Relaxed structures: AuCo on amorphous ZrO2

The learned potential PET-MAD made the oxide and the electrode by melting and quenching. DFT then relaxed the atoms toward forces of 0.1 eV/Å.

A periodic stack of oxide and electrode (Au43Co43O84Zr42), relaxed in r2SCAN:
212
Lattice="10.5 0 0 0 10.5 0 0 0 26.939" pbc="T T T"
Zr 3.06 2.608 0.006
Zr 0.683 6.115 0.274
Zr 9.027 9.486 0.578
O 7.627 7.795 0.669
Zr 9.659 2.51 0.82
O 3.07 0.575 1.01
Zr 6.412 1.2 0.971
O 4.885 2.849 1.149
O 0.12 4.359 1.053
O 10.337 7.879 1.123
O 10.383 0.536 1.158
O 4.596 8.255 1.155
O 7.628 2.958 1.348
Zr 6.37 4.594 1.741
O 7.344 10.01 1.705
O 4.499 5.753 1.794
O 2.246 2.773 1.964
O 1.756 6.204 2.102
O 2.189 8.91 2.136
Zr 1.534 0.338 2.394
Zr 6.744 8.112 2.407
Zr 3.485 7.359 2.707
O 7.262 6.068 2.778
O 5.569 1.049 2.93
O 10.056 2.642 2.888
Zr 0.994 4.213 3.108
Zr 0.427 7.749 3.144
Zr 4.038 2.576 3.196
O 8.497 8.218 3.424
O 10.157 5.827 3.491
O 5.665 3.934 3.567
O 0.2 9.776 3.58
O 5.149 7.97 3.827
O 8.243 0.837 4.024
O 2.623 1.058 3.962
O 2.907 4.19 4.051
O 2.152 7.467 4.318
Zr 8.521 6.354 4.594
Zr 6.304 0.796 4.881
Zr 9.262 2.5 4.886
O 0.597 3.549 5.022
O 8.292 4.4 5.029
Zr 9.238 9.821 5.072
O 4.665 2.189 5.159
O 10.06 7.77 5.348
Zr 6.14 4.102 5.517
O 6.664 6.37 5.587
O 7.237 9.452 5.572
O 4.796 10.132 5.82
Zr 3.031 0.662 5.92
O 7.182 2.339 5.867
Zr 5.552 8.107 5.914
O 9.888 0.952 5.984
Zr 2.567 4.064 6.091
Zr 1.835 7.675 6.298
O 1.801 9.695 6.319
O 4.507 4.571 6.514
O 3.795 7.583 6.542
O 1.584 5.67 6.711
O 2.491 2.263 6.966
Au 8.233 6.472 8.373
Au 10.333 8.118 8.621
Au 0.345 5.232 8.679
Au 6.159 8.108 8.841
Au 5.731 5.187 9.015
Au 0.447 2.511 9.269
Au 5.984 2.46 9.343
Au 8.445 3.901 9.287
Au 9.337 10.492 9.277
Au 1.479 10.348 9.536
Au 2.29 7.686 9.569
Au 4.171 9.981 9.596
Au 3.281 2.166 9.675
Au 2.907 4.931 9.686
Au 6.806 10.435 10.09
Co 7.269 6.444 10.811
Au 4.576 7.118 10.845
Au 9.906 6.561 10.889
Au 8.752 1.884 11.144
Co 6.679 4.086 11.296
Co 0.625 4.274 11.31
Co 8.546 8.763 11.553
Au 1.411 1.679 11.832
Co 6.093 1.931 11.974
Au 4.101 3.984 11.995
Co 8.691 4.41 12.043
Au 2.567 9.414 12.064
Co 5.154 10.014 12.141
Co 3.862 1.394 12.189
Au 2.242 6.368 12.273
Co 6.545 8.121 12.329
Co 7.392 0.034 12.648
Co 5.951 5.91 12.58
Co 8.221 6.536 12.906
Co 10.267 3.152 13.141
Au 0.125 8.106 13.068
Co 10.444 5.45 13.243
Au 9.95 0.323 13.299
Co 4.393 7.936 13.276
Co 7.99 2.257 13.508
Co 1.944 3.978 13.48
Co 8.207 8.747 13.936
Au 6.024 3.87 14.039
Co 3.935 0.04 14.052
Co 5.968 1.3 14.208
Co 3.759 2.406 14.245
Co 6.034 9.456 14.233
Co 8.576 4.327 14.434
Co 1.418 1.907 14.529
Au 3.88 5.543 14.577
Au 1.658 9.64 14.773
Au 6.376 6.935 14.931
Co 8.007 0.404 15.162
Co 9.66 2.265 15.17
Co 0.362 4.326 15.217
Au 1.525 6.757 15.277
Au 9.204 6.659 15.367
Co 9.725 9.211 15.561
Co 7.387 2.567 15.825
Co 2.487 3.509 15.805
Au 3.963 8.382 15.776
Co 5.274 0.117 16.027
Co 2.954 1.041 16.014
Co 7.368 8.997 16.281
Co 0.417 0.623 16.399
Au 4.97 2.506 16.802
Co 9.007 4.098 16.801
Au 6.483 4.835 16.771
Co 0.567 2.887 17.015
Co 9.055 1.835 17.311
Co 6.99 0.707 17.368
Co 9.122 10.138 17.505
Au 3.685 4.845 17.599
Au 0.619 5.345 17.772
Au 5.571 7.154 17.874
Au 0.093 8.106 17.872
Au 8.386 6.442 18.008
Au 2.159 9.984 17.993
Au 2.749 7.309 18.099
Au 2.622 2.272 18.293
Co 7.262 2.919 18.328
Au 4.849 9.852 18.347
Co 0.243 1.006 18.89
Au 7.481 8.988 18.918
Co 9.7 3.138 19.004
Co 8.394 1.087 19.306
O 6.242 3.379 19.87
O 4.232 5.455 20.298
O 5.011 0.42 20.523
O 3.03 2.315 20.61
O 7.967 5.542 20.574
Zr 6.098 6.464 20.68
O 0.608 7.428 20.674
O 0.917 0.804 20.791
Zr 10.022 5.744 20.826
O 9.876 3.551 20.918
O 1.473 4.994 20.909
O 6.601 8.388 20.943
O 7.769 1.428 21.024
Zr 4.594 3.553 21.044
Zr 0.293 9.377 21.138
Zr 2.696 6.707 21.174
Zr 7.778 3.458 21.287
O 2.466 8.98 21.337
Zr 3.227 0.304 21.409
Zr 6.623 10.361 21.579
Zr 1.371 3.037 21.722
O 8.855 9.524 21.697
O 4.611 7.198 21.991
O 6.092 4.79 22.109
O 3.16 4.06 22.501
O 5.405 2.449 22.736
O 9.718 5.922 22.741
O 2.31 1.267 23.001
O 4.886 10.124 22.959
O 2.312 6.636 23.151
O 0.358 8.943 23.242
O 8.259 3.311 23.308
O 7.267 0.35 23.649
O 0.829 3.607 23.646
Zr 5.055 8.078 23.729
Zr 8.805 9.405 23.716
O 7.138 8.107 23.821
Zr 5.843 4.229 24.1
O 9.822 0.684 24.261
Zr 2.553 4.739 24.31
Zr 4.95 1.24 24.446
Zr 9.525 4.867 24.445
O 7.439 5.409 24.483
O 4.477 5.741 24.522
Zr 1.58 7.949 24.587
O 3.381 8.841 24.568
Zr 1.282 0.932 24.792
Zr 8.246 1.882 24.788
O 3.963 3.163 24.938
O 0.93 5.938 25.093
O 6.364 2.524 25.274
O 3.253 0.883 25.511
O 8.956 8.731 25.642
O 5.435 7.743 25.732
O 9.283 3.279 25.798
Zr 7.48 7.048 25.751
O 1.339 9.688 25.802
O 9.275 6.06 26.135
O 1.153 2.231 26.305
O 5.41 0.219 26.398
O 2.785 4.745 26.541
O 2.507 7.438 26.528
O 8.268 0.943 26.719
Zr 4.329 6.28 26.748
Zr 3.476 9.51 26.737
O 6.227 5.432 26.807

A periodic stack of oxide and electrode (Au43Co43O84Zr42), relaxed in r2SCAN:
212
Lattice="10.5 0 0 0 10.5 0 0 0 26.8162" pbc="T T T"
O 2.963 8.658 0.007
Zr 2.052 3.192 0.225
O 5.879 9.685 0.312
Zr 7.091 0.958 0.413
Zr 6.657 5.702 0.418
O 2.928 1.291 0.566
Zr 9.272 3.295 0.619
O 0.527 4.595 0.89
O 2.721 6.398 1.281
O 10.455 7.194 1.407
Zr 8.916 8.745 1.43
O 0.107 2.108 1.543
O 7.589 2.703 1.616
O 8.502 5.069 1.61
Zr 1.858 8.409 1.703
O 5.547 1.119 1.979
O 3.225 3.404 2.045
O 5.711 5.053 2.106
O 0.219 9.646 2.093
O 8.237 0.124 2.23
O 3.235 9.797 2.457
Zr 3.654 1.428 2.558
O 7.752 7.683 2.603
Zr 3.631 5.292 2.778
Zr 10.344 5.63 2.799
Zr 10.21 0.874 3.081
Zr 7.269 4.16 3.202
O 1.702 1.399 3.597
O 2.157 7.729 3.586
O 1.581 4.956 3.689
O 5.786 9.476 3.689
Zr 6.835 0.765 3.773
O 4.583 6.861 3.804
O 5.972 2.835 3.913
O 8.663 1.945 4.038
O 9.136 4.575 4.088
Zr 3.929 8.874 4.218
O 10.11 6.997 4.323
Zr 6.986 7.969 4.432
O 4.059 0.907 4.585
O 3.945 4.344 4.687
O 6.9 5.762 4.741
O 8.042 9.719 4.747
O 0.016 0.142 5.12
Zr 1.956 0.888 5.495
Zr 1.288 7.408 5.494
Zr 1.878 4.241 5.606
O 2.519 9.37 5.582
O 6.702 1.41 5.787
Zr 5.048 2.575 5.756
O 0.494 2.69 5.818
Zr 4.878 5.963 5.793
Zr 8.895 5.734 5.887
O 5.301 7.976 5.865
Zr 8.984 2.221 6.051
O 2.849 6.176 6.105
O 8.16 7.596 6.178
O 2.978 2.559 6.306
O 0.398 5.509 6.26
Zr 9.206 9.464 6.403
O 8.207 3.955 6.717
O 5.525 4.274 6.779
O 0.303 8.403 6.835
O 8.972 0.733 7.285
Co 6.833 4.251 8.105
Au 5.566 8.174 8.192
Au 3.606 1.325 8.343
Au 2.76 8.777 8.659
Au 6.207 1.771 9.017
Au 8.943 5.736 9.065
Au 3.788 6.227 9.139
Au 1.077 6.399 9.428
Au 9.606 9.623 9.45
Co 6.992 9.934 9.503
Au 2.074 3.622 9.565
Co 6.364 5.899 9.626
Co 7.754 7.825 9.65
Au 10.156 2.354 9.834
Au 1.591 0.434 9.908
Co 4.626 10.096 9.857
Au 4.78 3.829 10.184
Au 7.777 3.591 10.425
Co 8.192 1.003 10.713
Co 5.732 8.255 10.732
Au 1.942 8.493 11.33
Au 9.762 7.53 11.411
Co 6.077 0.36 11.473
Au 10.3 4.725 11.469
Au 3.812 1.43 11.554
Co 4.9 6.236 11.553
Co 7.706 9.237 11.63
Au 2.509 5.349 11.747
Co 7.318 6.634 11.65
Au 10.214 10.452 12.05
Co 4.331 9.434 12.188
Au 1.322 2.312 12.254
Co 6.207 4.587 12.266
Co 6.107 2.263 12.722
Co 7.941 0.829 12.983
Au 8.425 3.487 13.133
Co 3.402 7.392 13.114
Co 5.72 7.729 13.06
Co 1.075 6.866 13.263
Au 3.835 3.493 13.353
Co 7.987 8.102 13.549
Co 9.396 6.137 13.596
Co 6.269 9.936 13.595
Au 2.17 10.287 13.605
Co 7.188 5.947 13.909
Co 4.888 5.794 13.979
Co 4.552 0.902 14.265
Au 0.625 4.122 14.252
Au 10.241 8.774 14.329
Au 10.011 1.543 14.383
Co 6.225 3.876 14.515
Co 4.304 8.982 14.526
Co 2.599 5.725 14.554
Co 6.711 1.572 14.889
Co 2.148 7.954 15.077
Co 8.056 10.135 15.069
Co 6.405 8.095 15.266
Au 2.361 2.216 15.391
Co 0.313 6.406 15.382
Co 8.504 7.065 15.645
Au 8.668 4.427 15.73
Co 4.204 7.012 15.748
Co 6.272 5.851 15.996
Co 5.737 10.236 16.006
Au 4.235 4.266 16.128
Co 3.365 10.382 16.07
Au 0.71 10.446 16.214
Co 8.493 1.793 16.401
Co 4.725 1.745 16.641
Co 6.637 3.155 16.634
Au 2.052 5.77 17.173
Au 0.278 2.933 17.398
Au 10.483 8.111 17.431
Au 7.983 9.11 17.359
Au 5.525 8.012 17.745
Au 2.731 8.422 17.653
Au 9.868 5.527 17.898
Au 6.758 0.984 18.171
Co 4.432 10.406 18.159
Au 7.138 5.522 18.325
Au 2.039 0.745 18.413
Au 9.585 0.707 18.524
Co 8.211 3.161 18.467
Au 2.967 3.259 18.485
Co 5.574 3.277 18.597
Au 4.392 5.705 18.642
O 7.851 8.593 19.851
O 4.4 10 19.95
O 0.786 5.27 19.97
O 8.556 3.353 20.427
O 1.357 8.268 20.414
O 5.58 3.08 20.483
Zr 2.337 6.388 20.525
Zr 9.703 8.343 20.488
Zr 6.128 9.172 20.686
O 9.71 10.364 20.755
Zr 9.949 4.592 21.227
O 8.987 6.389 21.245
Zr 2.781 9.631 21.219
Zr 3.811 2.919 21.421
O 3.064 4.766 21.612
O 3.573 7.664 21.564
O 6.951 0.243 21.68
O 2.667 1.256 21.668
Zr 7.069 3.152 21.909
O 6.334 7.569 21.92
O 4.653 9.695 22.424
O 1.16 6.329 22.477
Zr 8.875 0.035 22.588
O 9.605 8.612 22.575
O 0.551 3.556 22.76
O 5.332 2.314 22.91
O 8.639 4.342 22.916
O 1.63 9.729 22.943
O 6.22 4.703 22.966
Zr 7.819 6.318 23.01
O 7.909 1.907 23.314
Zr 4.712 7.699 23.332
O 3.144 3.098 23.528
O 10.289 1.046 23.645
Zr 1.847 1.308 23.62
Zr 2.006 4.812 23.552
Zr 5.806 0.413 23.652
Zr 0.793 7.971 23.828
O 7.486 9.805 24.081
O 4.039 5.675 24.153
Zr 9.477 2.885 24.318
O 9.387 6.679 24.26
O 6.52 7.06 24.362
O 2.85 7.794 24.353
Zr 5.023 3.876 24.526
O 3.313 0.61 24.685
O 5.084 9.19 24.805
O 1.034 2.684 25.305
O 1.402 5.789 25.254
O 5.73 1.303 25.611
O 9.313 4.438 25.685
Zr 6.905 8.607 25.683
O 0.356 8.172 25.753
O 6.378 4.298 25.912
Zr 3.284 6.631 26.049
O 8.602 1.977 26.051
O 3.479 4.226 26.116
Zr 10.092 6.306 26.195
Zr 4.058 10.333 26.385
O 5.229 6.916 26.63
O 8.32 9.809 26.64
O 8.109 7.178 26.755

A periodic stack of oxide and electrode (Au43Co43O84Zr42), relaxed in r2SCAN:
212
Lattice="10.5 0 0 0 10.5 0 0 0 26.8762" pbc="T T T"
O 2.733 2.47 0.087
Zr 7.512 9.766 0.196
O 9.167 3.635 0.329
Zr 3.91 4.293 0.266
O 5.549 5.56 0.267
Zr 7.338 2.434 0.441
O 5.261 2.635 0.649
O 1.573 8.449 0.56
O 0.698 1.059 0.967
O 2.654 5.742 0.97
O 9.548 9.209 0.954
O 5.958 0.325 1.22
O 3.203 0.105 1.329
O 8.44 0.933 1.319
O 7.887 6.148 1.312
Zr 5.906 7.06 1.619
O 0.054 6.151 1.701
O 1.01 3.589 1.775
O 4.466 8.429 1.885
O 7.217 8.627 2.131
Zr 2.384 1.913 2.229
O 7.356 3.409 2.304
O 3.706 3.819 2.406
Zr 9.43 4.149 2.435
Zr 2.333 8.942 2.371
Zr 9.066 7.491 2.548
Zr 9.892 0.356 2.568
Zr 2.069 5.124 3.012
Zr 5.298 10.056 3.083
O 1.524 0.284 3.204
Zr 5.598 2.838 3.2
O 0.135 8.773 3.246
O 4.129 1.326 3.312
O 9.822 2.335 3.387
O 2.315 7.142 3.381
O 5.793 6.408 3.454
O 8.635 5.615 3.56
O 6.533 1.128 3.836
O 0.336 4.689 4.135
O 3.562 9.382 4.122
O 2.114 2.601 4.291
O 8.949 10.421 4.281
O 8.627 7.735 4.66
O 6.185 9.255 4.834
O 5.539 3.689 4.947
O 2.911 5.265 4.934
Zr 2.536 0.476 5.127
Zr 6.33 7.219 5.144
Zr 0.249 2.804 5.329
Zr 9.416 5.803 5.405
Zr 2.694 7.366 5.379
Zr 10.222 9.124 5.446
Zr 7.433 0.235 5.524
O 0.526 0.827 5.699
O 0.457 7.076 5.804
O 1.806 9.168 5.934
O 4.569 7.264 6.027
Zr 3.5 3.573 6.084
O 9.144 3.887 6.077
O 3.71 1.558 6.249
O 7.38 5.816 6.18
O 7.223 1.934 6.498
O 1.576 3.541 6.731
Zr 6.777 3.856 6.681
O 8.713 9.604 6.689
O 4.935 4.037 7.402
Au 1.236 4.654 8.619
Au 2.943 6.761 8.723
Au 0.28 7.414 8.784
Au 7.436 9.502 8.753
Au 5.15 1.052 8.984
Au 5.656 6.466 8.964
Au 4.411 8.998 8.962
Au 2.424 0.525 9.058
Au 7.748 1.683 9.054
Au 10.206 10.383 9.137
Au 8.214 6.993 9.459
Au 7.61 4.318 9.624
Au 10.17 2.608 9.711
Co 10.012 5.178 10.416
Au 4.196 4.809 10.705
Co 1.49 6.34 10.872
Au 1.487 9.055 10.879
Au 6.212 9.26 11.123
Au 3.856 1.861 11.177
Co 1.182 1.107 11.271
Au 1.635 3.688 11.312
Co 9.922 7.412 11.418
Au 3.828 7.606 11.403
Co 6.339 6.615 11.493
Au 6.801 1.399 11.599
Au 9.314 10.42 11.825
Co 8.448 5.719 11.97
Co 9.377 3.506 12.105
Au 6.498 4.01 12.259
Co 8.035 8.036 12.538
Co 0.154 5.431 12.697
Co 2.546 5.747 12.771
Co 1.06 7.702 13.013
Au 3.614 9.886 13.031
Co 3.806 3.713 13.087
Co 0.111 1.932 13.228
Co 4.846 5.879 13.172
Co 1.061 10.257 13.242
Co 2.357 1.786 13.272
Co 5.679 8.144 13.333
Co 7.261 10.042 13.472
Co 7.041 6.215 13.709
Au 5.138 1.637 13.894
Co 1.475 3.901 13.925
Co 9.65 9.119 13.992
Au 8.135 2.025 14.057
Co 8.761 4.565 14.085
Co 9.457 6.828 14.069
Co 3.339 7.477 14.101
Co 3.402 5.152 14.817
Co 1.32 6.185 14.756
Co 7.578 8.135 14.799
Co 2.402 0.549 15.133
Au 5.957 4.129 15.068
Co 0.122 0.667 15.198
Co 3.085 2.825 15.202
Co 10.324 3.061 15.296
Au 5.354 9.804 15.347
Au 1.431 8.683 15.44
Au 5.374 6.97 15.659
Co 10.028 5.342 15.848
Co 7.747 5.94 15.887
Au 8.187 10.345 15.883
Co 1.661 4.375 16.265
Co 8.36 3.765 16.369
Co 2.915 6.681 16.476
Au 9.457 7.926 16.588
Co 1.347 1.939 16.833
Au 6.613 1.917 16.8
Au 3.961 1.363 17.044
Co 9.47 1.728 17.015
Au 4.119 4.345 17.222
Au 3.272 9.076 17.544
Co 10.317 3.739 17.645
Au 0.528 10.114 17.721
Co 6.558 4.523 17.778
Au 0.839 6.245 17.866
Au 5.813 9.958 18.128
Au 5.006 6.849 18.302
Au 8.719 5.671 18.368
Co 8.209 3.002 18.625
Au 2.048 3.43 18.79
Au 7.627 8.105 18.765
Au 8.319 0.325 18.91
Co 2.458 0.816 19.049
Co 10.479 1.845 19.087
O 6.574 3.659 19.593
O 1.448 6.699 19.943
O 4.138 1.331 20.033
O 3.629 4.519 20.334
O 2.259 10.073 20.46
Zr 4.829 3.052 20.735
O 9.923 8.684 20.695
Zr 4.328 9.807 20.655
Zr 7.495 5.091 20.812
O 0.227 1.954 21.007
Zr 3.065 6.329 21.039
O 4.356 7.808 21.028
Zr 0.423 10.393 21.2
O 9.402 5.04 21.44
Zr 0.092 6.861 21.425
O 6.933 6.891 21.512
Zr 7.955 8.935 21.614
O 6.129 9.91 21.622
Zr 0.104 3.499 22.222
O 6.296 4.084 22.168
O 1.378 5.246 22.303
O 1.741 7.771 22.328
O 9.023 10.464 22.474
O 4.11 2.673 22.605
O 3.816 10.392 22.686
O 9.228 7.54 22.802
O 4.04 5.781 22.865
O 1.264 10.493 23.054
Zr 5.713 6.952 23.174
O 6.762 1.439 23.424
O 9.249 2.92 23.465
O 1.608 3.017 23.611
O 7.086 8.718 23.594
Zr 2.702 1.303 23.71
Zr 5.567 10.188 23.806
O 4.441 8.306 23.946
Zr 5.727 3.123 23.959
Zr 2.373 8.593 24.033
Zr 8.721 1.121 24.15
Zr 2.554 4.926 24.062
O 7.047 6.153 24.394
Zr 8.807 7.847 24.722
O 4.542 1.452 24.771
O 2.438 6.723 25.007
O 4.152 4.131 25.059
O 0.495 8.292 25.113
O 2.49 10.341 25.34
O 0.001 1.386 25.398
O 9.015 9.789 25.357
O 6.961 3.677 25.582
O 7.463 1.082 25.843
O 1.342 4.582 25.815
O 9.545 6.221 25.789
O 5.571 9.808 25.83
Zr 7.63 5.531 26.287
O 7.404 7.828 26.336
Zr 0.404 9.994 26.35
Zr 0.597 2.883 26.657
Zr 1.009 6.576 26.669
Zr 4.409 0.715 26.751

A periodic stack of oxide and electrode (Au43Co43O84Zr42), relaxed in r2SCAN:
212
Lattice="10.5 0 0 0 10.5 0 0 0 26.8837" pbc="T T T"
O 7.813 0.067 0.142
O 8.366 3.163 0.129
Zr 7.479 5.359 0.121
Zr 6.951 8.735 0.116
Zr 3.363 9.63 0.074
Zr 6.396 1.77 0.209
Zr 3.878 6 0.528
O 1.88 6.136 0.64
O 10.088 1.35 0.985
O 0.265 3.825 1.217
O 8.048 7.321 1.16
O 2.299 0.25 1.303
O 3.53 8.039 1.339
O 10.256 9.12 1.337
O 4.926 1.432 1.676
O 3.161 4.191 1.717
O 10.403 6.561 1.943
O 5.822 9.142 1.927
O 7.709 4.678 2.095
O 7.333 1.813 2.156
Zr 9.007 2.985 2.16
O 5.116 6.152 2.211
Zr 0.663 0.262 2.447
Zr 1.314 5.129 2.413
Zr 3.641 2.498 2.794
Zr 9.234 7.912 2.933
Zr 6.373 0.255 3.109
Zr 4.468 7.947 3.166
O 8.203 9.725 3.283
O 1.926 1.616 3.537
O 9.835 1.582 3.548
Zr 6.415 5.269 3.503
O 2.598 6.623 3.616
O 10.042 4.185 3.654
O 4.958 3.771 3.88
O 0.207 9.374 4.004
O 7.728 6.821 4.052
O 4.766 1.192 4.263
O 2.189 4.048 4.273
O 3.155 9.075 4.372
O 5.713 9.175 4.479
O 10.292 6.875 4.633
Zr 0.564 2.766 4.807
O 5.153 6.525 4.817
O 7.292 1.162 4.943
O 7.385 4.104 4.938
Zr 1.58 7.862 4.995
Zr 9.026 0.094 5.056
Zr 3.513 5.255 5.288
Zr 9.059 5.368 5.415
Zr 5.874 2.619 5.465
Zr 6.815 7.823 5.913
Zr 4.354 10.108 5.852
O 10.418 1.236 6.009
O 8.299 9.092 6.089
O 10.35 4.091 6.236
O 2.355 6.497 6.255
O 4.469 3.921 6.473
O 7.879 6.321 6.689
O 4.881 1.33 6.816
O 5.334 8.772 6.962
Au 1.986 9.529 7.437
Co 4.812 2.82 7.981
Au 0.061 1.057 8.239
Au 7.547 3.042 8.235
Au 0.007 3.89 8.5
Au 0.687 6.553 8.946
Au 3.147 1.005 9.289
Au 3.729 6.498 9.347
Au 4.917 9.038 9.31
Au 2.802 3.896 9.481
Au 5.733 4.617 9.647
Au 8.437 5.647 9.565
Au 7.578 8.355 9.551
Au 10.192 9.082 9.583
Au 8.23 0.603 9.721
Au 5.727 1.79 10.106
Au 2.286 8.792 10.162
Au 0.816 2.02 10.593
Co 0.07 4.539 10.921
Au 8.175 3.109 11.04
Co 1.926 6.058 11.157
Co 10.058 6.882 11.348
Au 6.674 6.651 11.543
Au 6.182 10.033 11.541
Co 3.671 2.449 11.591
Co 4.187 5.004 11.645
Co 3.321 0.15 11.776
Co 0.756 10.063 11.931
Au 4.139 7.959 12.041
Co 9.394 1.089 12.178
Co 2.018 3.861 12.169
Au 8.753 9.096 12.201
Co 8.796 5.188 12.457
Co 6.335 4.31 12.647
Co 1.334 7.851 12.592
Co 5.595 2.074 12.779
Co 10.242 3.28 12.942
Co 0.568 5.563 12.949
Co 1.179 1.482 13.048
Co 2.803 5.963 13.25
Co 4.022 3.785 13.545
Co 5.148 6.072 13.591
Co 4.793 10.159 13.646
Co 3.393 1.512 13.735
Co 9.512 7.194 13.696
Co 6.533 8.297 13.675
Co 2.346 9.849 13.693
Co 7.274 0.186 13.782
Au 7.913 2.765 13.953
Co 7.473 6.035 14.024
Co 0.124 9.254 14.115
Co 9.755 0.929 14.306
Co 1.623 3.414 14.367
Co 1.232 7.116 14.743
Co 5.603 1.453 14.933
Au 3.755 8.003 14.885
Co 8.415 8.911 14.973
Co 1.459 0.908 15.182
Au 9.851 5.102 15.164
Au 5.995 4.201 15.358
Co 5.996 9.654 15.538
Au 3.314 5.319 15.629
Co 3.653 10.484 15.69
Au 6.14 7.08 15.923
Co 1.62 9.122 15.945
Au 3.532 2.596 16.087
Au 7.827 0.905 16.22
Au 10.265 2.637 16.202
Co 10.115 10.143 16.245
Co 10.11 7.745 16.269
Au 8.137 5.902 17.248
Au 1.753 6.736 17.414
Au 5.37 0.978 17.593
Au 1.79 0.933 17.726
Co 10.494 4.85 17.734
Au 4.523 6.285 18.043
Au 8.429 8.81 17.962
Au 3.155 9.043 18.027
Au 5.483 3.676 18.092
Au 5.782 8.829 18.061
Au 2.562 4.152 18.186
Co 0.48 9.052 18.238
Au 8.25 3.388 18.302
Au 9.368 0.868 18.503
Co 10.057 6.873 18.614
Co 0.385 2.885 18.678
O 0.567 9.613 20.079
O 7.222 5.806 20.444
O 10.336 6.408 20.414
O 0.833 2.725 20.472
O 4.858 7.467 20.546
O 3.126 0.817 20.729
O 5.957 9.625 20.714
Zr 7.703 0.008 20.774
Zr 6.872 3.886 21.009
O 2.437 7.578 20.985
O 4.799 4.067 21.108
Zr 0.2 4.566 21.169
Zr 3.79 9.312 21.208
Zr 0.904 0.824 21.263
O 7.187 1.889 21.267
Zr 6.796 7.395 21.381
Zr 0.468 8.115 21.358
Zr 3.821 6.036 21.507
O 8.527 8.73 21.46
Zr 3.483 2.584 21.779
O 8.844 4.062 21.823
O 2.225 4.664 21.771
O 9.499 0.813 21.942
O 1.924 9.625 22.354
O 5.526 6.267 22.688
O 1.756 1.954 22.821
O 4.531 1.427 23.037
O 7.134 10.397 22.998
O 0.122 5.27 23.138
O 8.012 6.917 23.136
O 4.515 8.982 23.07
O 6.847 3.662 23.153
Zr 8.143 1.785 23.349
O 0.032 8.379 23.342
O 3.131 6.748 23.363
O 3.575 3.668 23.676
Zr 8.548 5.042 23.78
Zr 8.552 8.912 23.775
Zr 1.966 5.162 24.046
Zr 2.087 8.537 24.235
Zr 5.331 0.031 24.296
O 9.248 3.138 24.433
O 9.105 0.263 24.573
Zr 5.172 7.027 24.596
Zr 2.544 1.926 24.743
Zr 5.372 3.658 24.796
O 6.562 8.649 24.837
O 6.651 1.74 24.926
O 3.096 10.387 24.911
O 6.828 5.315 24.989
O 1.233 6.734 25.097
O 1.559 3.731 25.409
O 4.113 5.341 25.445
O 0.781 1.318 25.645
O 3.668 7.983 25.604
O 4.285 2.163 25.756
O 9.046 8.432 25.807
O 9.316 5.561 25.997
O 1.189 9.044 26.089
Zr 10.318 3.032 26.243
O 5.285 10.261 26.413
Zr 9.917 10.33 26.403
O 5.847 6.878 26.679
Zr 0.112 7.181 26.781
O 5.931 3.826 26.871
